Relaxed structures from a DFT study of the gas-phase silylation TiBr4 + SiH2Cl2 → Ti(SiHCl2)Br3 + HBr

They can include metastable forms and fragments. Learned potentials proposed many of the starting structures.

A free molecule (3 Br, 2 Cl, 1 H, 1 Si and 1 Ti atoms, singlet), relaxed in ωB97X-D3(BJ):
8
pbc="F F F"
Ti 1.067 -0.427 -0.851
Br 0.444 0.932 -2.607
Br 2.696 0.252 0.632
Br 0.363 -2.623 -0.906
Cl -0.734 2.291 0.902
Si -0.869 0.281 0.555
H -2.181 0.006 -0.066
Cl -0.785 -0.713 2.34
